Relaxed point defects in W2SrPbO8 (I-4)

Each is one defect in a periodic cell, named by the atoms that it adds and removes. Nearby atoms may have rearranged, and its site needn't be the most stable one. Unless it was free, the lattice is the bulk crystal's, which may come from another functional.

Th in place of one Sr atom (O40Pb5Sr4ThW10, charge +2), relaxed in r2SCAN+rVV10:
60
Lattice="-8.1454 -2.7151 5.9416 -8.1454 -2.7151 -5.9416 2.7151 -8.1454 5.9416" pbc="T T T"
O -6.876 -4.659 -3.934
Pb -5.369 -2.703 -3.027
W -8.155 -5.379 -2.922
O -7.366 -6.633 -1.923
O -8.885 -4.055 -1.896
O -10.072 -6.661 -1.012
O -4.645 -6.656 -0.991
O -11.67 -4.194 -1.009
O -6.315 -4.059 -0.888
Sr -8.146 -8.164 0.001
W -10.84 -5.406 -0.009
W -5.455 -5.407 0.002
Sr -2.699 -2.713 -0.008
O -9.493 -4.546 0.883
O -4.154 -10.074 0.987
O -12.087 -6.217 0.984
O -6.666 -6.236 1.005
O -4.198 -4.641 1.003
O -1.27 -0.786 0.985
O -6.801 -3.452 1.889
O -4.233 -1.931 1.917
O -12.115 -8.948 1.966
O -6.701 -8.925 2.007
O -4.148 -7.433 2.039
O -9.602 -7.344 1.966
O -1.29 -3.424 2.041
Pb -8.203 -10.868 2.917
W -5.483 -2.721 2.92
W -5.426 -8.195 3.019
W -10.859 -8.144 2.967
Pb -8.138 -5.491 3.021
Pb -2.715 -5.427 2.967
O -0.708 -6.857 3.895
O -10.09 -3.983 3.923
O -4.718 -4 3.897
O -4.692 -9.514 4.048
O -10.056 -9.398 3.972
O -11.66 -6.887 3.967
O -6.219 -6.942 4.017
O -1.916 -9.383 4.941
O -3.505 -6.912 4.931
O -7.358 -3.984 4.947
O -7.266 -9.52 5.043
O -8.936 -6.915 4.95
O 1.931 -6.87 4.953
Sr -10.88 -10.856 5.933
Th -5.43 -10.859 5.937
W -8.124 -8.169 5.935
W -2.742 -8.166 5.939
Sr -5.431 -5.413 5.944
O -4.095 -9.022 6.828
O -9.374 -8.936 6.945
O -1.49 -7.356 6.926
O -6.909 -7.345 6.935
O -6.775 -10.123 7.825
O -9.358 -11.641 7.862
W -8.098 -10.851 8.854
Pb -5.441 -8.084 8.963
O -3.495 -9.587 9.87
W -5.428 -10.858 11.881

Th in place of one Sr atom (O40Pb5Sr4ThW10, charge -1, atomic moments summing to 2.6 μB), loosely relaxed in r2SCAN+rVV10:
60
Lattice="-8.1454 -2.7151 5.9416 -8.1454 -2.7151 -5.9416 2.7151 -8.1454 5.9416" pbc="T T T"
O -6.826 -4.631 -3.943
Pb -5.372 -2.746 -3.086
W -8.138 -5.392 -2.955
O -7.307 -6.657 -1.956
O -8.887 -3.999 -1.996
O -4.607 -6.729 -0.974
O -10.046 -6.77 -0.901
O -11.689 -4.089 -0.919
O -6.321 -4.039 -0.866
Sr -8.163 -8.149 -0.021
W -10.883 -5.436 0.041
W -5.447 -5.435 -0.025
Th -8.166 -2.751 -0.017
Sr -2.708 -2.73 -0.019
O -9.373 -4.528 0.772
O -12.269 -6.282 0.904
O -4.159 -4.63 0.946
O -4.187 -10.061 0.983
O -6.701 -6.268 0.959
O -1.276 -0.817 0.968
O -12.108 -8.99 1.95
O -9.666 -7.308 1.944
O -6.811 -3.473 1.922
O -4.208 -1.905 1.92
O -6.714 -8.946 1.994
O -4.179 -7.418 2.027
O -1.333 -3.462 2.052
Pb -8.186 -5.439 2.936
W -5.476 -2.711 2.919
Pb -8.193 -10.951 3.02
W -10.877 -8.16 2.955
W -5.444 -8.201 3.004
Pb -2.661 -5.364 2.984
O -0.743 -6.835 3.868
O -10.05 -4.04 3.883
O -4.703 -4.011 3.874
O -4.681 -9.502 4.014
O -10.029 -9.372 3.971
O -6.255 -6.976 4.024
O -11.71 -6.928 3.959
O -3.522 -6.931 4.946
O -7.352 -3.978 4.938
O -1.872 -9.367 4.952
O -8.983 -6.853 4.952
O 1.905 -6.89 4.952
O -7.249 -9.549 5.063
Sr -10.858 -10.859 5.949
W -8.137 -8.147 5.889
Sr -5.441 -5.432 5.916
W -8.157 -2.727 5.933
W -2.723 -8.168 5.95
O -4.058 -9.048 6.834
O -9.397 -8.945 6.894
O -6.9 -7.316 6.894
O -1.486 -7.33 6.938
O -9.368 -11.705 7.866
O -6.738 -10.103 7.865
W -8.103 -10.864 8.85
Pb -5.479 -8.114 8.943
O -3.51 -9.571 9.865

Th in place of one Sr atom (O40Pb5Sr4ThW10, charge +2), relaxed in HSE06:
60
Lattice="-8.1454 -2.7151 5.9416 -8.1454 -2.7151 -5.9416 2.7151 -8.1454 5.9416" pbc="T T T"
O -6.879 -4.664 -3.926
Pb -5.368 -2.704 -3.03
W -8.154 -5.372 -2.917
O -7.375 -6.629 -1.927
O -8.871 -4.049 -1.892
O -10.079 -6.657 -1.005
O -4.655 -6.65 -0.985
O -11.661 -4.196 -1.003
O -6.318 -4.053 -0.875
Sr -8.147 -8.167 0.002
W -10.836 -5.404 -0.007
W -5.458 -5.403 0.001
Sr -2.697 -2.714 -0.009
O -9.487 -4.544 0.868
O -4.158 -10.083 0.982
O -12.081 -6.208 0.979
O -6.664 -6.228 0.998
O -4.201 -4.649 0.996
O -1.268 -0.778 0.98
O -6.807 -3.439 1.885
O -4.236 -1.941 1.922
O -12.112 -8.942 1.971
O -6.698 -8.918 2.016
O -4.152 -7.444 2.05
O -9.606 -7.349 1.972
O -1.285 -3.413 2.051
Pb -8.206 -10.867 2.914
W -5.49 -2.72 2.913
W -5.426 -8.201 3.024
W -10.86 -8.144 2.967
Pb -8.139 -5.491 3.023
Pb -2.716 -5.427 2.968
O -0.697 -6.861 3.884
O -10.095 -3.98 3.917
O -4.73 -3.995 3.886
O -10.063 -9.394 3.967
O -11.655 -6.89 3.961
O -6.209 -6.945 4.013
O -4.705 -9.519 4.051
O -1.923 -9.38 4.945
O -3.498 -6.916 4.938
O -8.927 -6.922 4.957
O 1.939 -6.872 4.958
O -7.367 -3.982 4.953
O -7.263 -9.525 5.058
Sr -10.884 -10.858 5.933
Th -5.43 -10.857 5.939
W -8.12 -8.173 5.935
W -2.746 -8.17 5.939
Sr -5.43 -5.41 5.944
O -4.099 -9.026 6.814
O -9.371 -8.928 6.938
O -6.911 -7.352 6.93
O -1.496 -7.366 6.921
O -6.77 -10.136 7.823
O -9.353 -11.632 7.865
W -8.091 -10.853 8.849
Pb -5.439 -8.085 8.964
O -3.488 -9.59 9.862
W -5.429 -10.859 11.881

Th in place of one Sr atom (O40Pb5Sr4ThW10, charge +1, atomic moments summing to 0.9 μB), loosely relaxed in HSE06:
60
Lattice="-8.1454 -2.7151 5.9416 -8.1454 -2.7151 -5.9416 2.7151 -8.1454 5.9416" pbc="T T T"
W -8.145 -2.721 -5.934
O -6.878 -4.656 -3.923
Pb -5.396 -2.739 -2.957
W -8.163 -5.372 -2.929
O -7.382 -6.635 -1.959
O -8.887 -4.059 -1.904
O -10.09 -6.645 -1.007
O -11.666 -4.195 -0.997
O -4.614 -6.784 -0.907
O -6.348 -3.925 -0.761
Sr -8.149 -8.149 -0.019
W -10.846 -5.405 0.002
W -5.445 -5.422 -0.003
Th -8.116 -2.729 0.004
Sr -2.7 -2.726 -0.031
O -6.802 -6.239 0.907
O -9.5 -4.551 0.885
O -4.095 -4.595 0.915
O -4.169 -10.089 1
O -12.096 -6.219 0.977
O -1.273 -0.784 0.989
O -6.82 -3.43 1.947
O -4.225 -1.924 1.933
O -12.111 -8.951 1.973
O -6.707 -8.923 2.01
O -9.616 -7.36 1.961
O -1.29 -3.41 2.03
O -4.156 -7.435 2.055
Pb -8.199 -10.87 2.918
Pb -8.094 -5.52 2.929
Pb -2.77 -5.391 2.866
W -5.473 -2.715 2.925
W -10.857 -8.158 2.97
W -5.436 -8.197 3.014
O -11.66 -6.898 3.942
O -0.695 -6.86 3.877
O -10.083 -3.97 3.922
O -4.723 -4 3.892
O -4.706 -9.502 4.044
O -10.05 -9.407 3.962
O -6.208 -6.934 4.001
O -1.908 -9.358 4.933
O -8.93 -6.944 4.934
O -7.26 -9.515 5.04
O -3.504 -6.905 4.952
O 1.942 -6.882 4.962
O -7.361 -3.991 4.976
W -8.12 -8.176 5.928
W -2.737 -8.159 5.938
Sr -5.432 -5.416 5.947
Sr -10.883 -10.86 5.956
O -4.066 -9.029 6.822
O -9.367 -8.938 6.934
O -1.489 -7.357 6.927
O -6.913 -7.34 6.912
O -6.777 -10.138 7.819
O -9.352 -11.652 7.872
W -8.092 -10.854 8.849
Pb -5.41 -8.044 9.062
O -3.471 -9.594 9.886

Th in place of one Sr atom (O40Pb5Sr4ThW10, atomic moments summing to 1.8 μB), loosely relaxed in HSE06:
60
Lattice="-8.1454 -2.7151 5.9416 -8.1454 -2.7151 -5.9416 2.7151 -8.1454 5.9416" pbc="T T T"
O -6.78 -4.597 -3.865
W -8.155 -5.393 -2.956
Pb -5.472 -2.733 -3.026
O -7.312 -6.728 -2.001
O -8.905 -3.987 -1.942
O -10.081 -6.683 -0.962
O -4.629 -6.696 -1.004
O -11.681 -4.221 -0.998
O -6.311 -4.096 -0.892
Th -8.147 -2.72 -0.105
Sr -8.149 -8.171 -0.005
W -10.84 -5.41 0.005
W -5.451 -5.448 -0.032
Sr -2.704 -2.725 0.003
O -9.488 -4.539 0.856
O -4.176 -10.061 0.969
O -6.646 -6.283 0.971
O -12.089 -6.22 0.984
O -4.205 -4.684 0.964
O -1.261 -0.813 0.97
O -6.818 -3.454 1.863
O -4.269 -1.956 1.873
O -12.116 -8.951 1.979
O -9.615 -7.349 1.978
O -6.806 -8.989 2.079
O -4.046 -7.417 2.105
O -1.399 -3.453 2.108
Pb -8.113 -10.851 2.912
W -5.508 -2.723 2.887
W -10.864 -8.152 2.974
W -5.431 -8.194 2.989
Pb -8.061 -5.531 3.016
Pb -2.721 -5.436 2.953
O -6.277 -6.861 3.945
O -0.686 -6.862 3.856
O -10.09 -3.981 3.922
O -4.751 -4.007 3.856
O -4.681 -9.602 3.997
O -10.058 -9.378 3.989
O -11.669 -6.923 3.988
O -1.9 -9.364 4.942
O -8.957 -6.886 4.939
O -3.507 -6.907 4.977
O 1.925 -6.884 4.961
O -7.363 -3.986 4.958
O -7.274 -9.493 5.052
Sr -10.881 -10.86 5.944
W -2.746 -8.179 5.945
W -8.134 -8.136 5.906
Sr -5.436 -5.417 5.935
W -8.15 -2.721 5.937
O -4.096 -9.05 6.796
O -9.381 -8.901 6.901
O -1.5 -7.364 6.925
O -6.941 -7.304 6.914
O -9.316 -11.63 7.815
O -6.768 -10.136 7.805
W -8.079 -10.864 8.833
Pb -5.522 -8.056 8.957
O -3.491 -9.607 9.864

Th in place of one Sr atom (O40Pb5Sr4ThW10, charge -1, atomic moments summing to 2.8 μB), loosely relaxed in HSE06:
60
Lattice="-8.1454 -2.7151 5.9416 -8.1454 -2.7151 -5.9416 2.7151 -8.1454 5.9416" pbc="T T T"
Pb -5.347 -2.734 -3.121
W -8.123 -5.359 -2.944
O -7.294 -6.709 -2.002
O -8.887 -3.901 -2.022
O -4.627 -6.684 -1.005
O -10.072 -6.792 -0.865
O -6.345 -4.102 -0.882
O -11.642 -4.045 -0.906
Sr -8.165 -8.159 -0.034
W -10.873 -5.416 0.026
W -5.462 -5.442 -0.036
Th -8.199 -2.75 -0.028
Sr -2.687 -2.728 -0.016
O -9.339 -4.557 0.739
O -12.256 -6.238 0.894
O -4.225 -4.658 0.95
O -1.269 -0.828 0.945
O -4.192 -10.074 0.959
O -6.642 -6.274 0.977
O -6.806 -3.457 1.889
O -4.228 -1.953 1.917
O -12.11 -8.978 1.96
O -6.705 -8.932 2.005
O -4.176 -7.455 2.032
O -14.912 -7.325 2.032
O -9.646 -7.341 1.987
O -1.386 -3.448 2.139
Pb -8.244 -5.422 2.936
W -5.499 -2.716 2.903
Pb -8.167 -10.972 3.021
W -10.878 -8.177 2.971
W -5.44 -8.199 3.018
Pb -2.577 -5.34 3.05
O -0.74 -6.747 3.805
O -10.028 -4.119 3.82
O -4.744 -3.97 3.888
O -10.053 -9.391 3.99
O -6.225 -6.962 4.031
O -11.684 -6.934 3.968
O -4.706 -9.492 4.052
O -8.949 -6.887 4.94
O 1.898 -6.918 4.937
O -7.357 -3.989 4.933
O -7.28 -9.504 5.027
O -1.857 -9.356 4.963
O -3.519 -6.932 4.954
W -2.733 -8.173 5.943
W -8.133 -8.15 5.894
Sr -5.438 -5.409 5.937
W -8.155 -2.74 5.92
Sr -10.844 -10.873 5.978
O -4.057 -9.065 6.813
O -9.383 -8.902 6.886
O -6.937 -7.327 6.907
O -1.51 -7.345 6.934
O -6.704 -10.115 7.846
O -9.427 -11.693 7.912
W -8.103 -10.863 8.867
Pb -5.557 -8.115 8.935
O -3.482 -9.605 9.88
